Relaxed point defects in ScIn3 (Pm-3m)

Each is one defect in a periodic cell, named by the atoms that it adds and removes. Nearby atoms may have rearranged, and its site needn't be the most stable one. Unless it was free, the lattice is the bulk crystal's, which may come from another functional.

Cu in place of one In atom (CuIn35Sc12), relaxed in r2SCAN:
48
Lattice="4.491 8.9819 4.491 -4.491 -13.4729 -17.9639 -17.9639 -13.4729 -4.491" pbc="T T T"
Sc -13.467 -17.961 -17.962
In -15.839 -17.883 -15.718
In -13.484 -15.717 -15.717
In -11.222 -13.47 -15.716
In -6.604 -13.385 -15.717
In -8.962 -11.222 -15.715
Cu -4.484 -11.228 -15.721
In -2.368 -9.064 -15.716
In -15.835 -15.719 -13.55
In -6.608 -11.22 -13.551
In -20.198 -20.206 -13.481
Sc -13.485 -13.48 -13.479
Sc -8.958 -13.455 -13.478
In -11.218 -11.224 -13.466
In -2.24 -6.733 -13.471
Sc -17.96 -18 -13.437
Sc -4.485 -8.938 -13.438
In -8.975 -11.19 -11.259
In -15.713 -13.492 -11.23
In -13.465 -11.24 -11.225
In -6.728 -8.973 -11.232
In -4.457 -6.695 -11.217
In -11.222 -11.224 -8.98
Sc -8.99 -8.969 -8.99
In -6.738 -6.729 -8.992
In -13.469 -11.26 -6.701
In -11.223 -8.963 -6.736
In -8.977 -6.734 -6.735
In -4.48 -6.732 -6.744
In -6.73 -4.504 -6.733
In -2.24 -4.489 -6.735
In -0.002 -2.245 -6.725
Sc -13.485 -8.994 -4.482
In -11.216 -6.738 -4.477
Sc -8.964 -4.498 -4.48
Sc -4.484 -4.449 -4.523
In -2.246 -2.243 -4.478
Sc 0.005 0.003 -4.489
In -15.837 -11.229 -4.409
In -13.496 -6.772 -2.252
In -6.606 -4.566 -2.242
In -11.225 -4.493 -2.236
In -4.49 -2.226 -2.244
In -2.241 0.025 -2.239
Sc -13.468 -4.528 -0.029
In -6.735 -2.242 -0.003
Sc -4.469 0.013 0.01
In -2.12 2.253 0.081
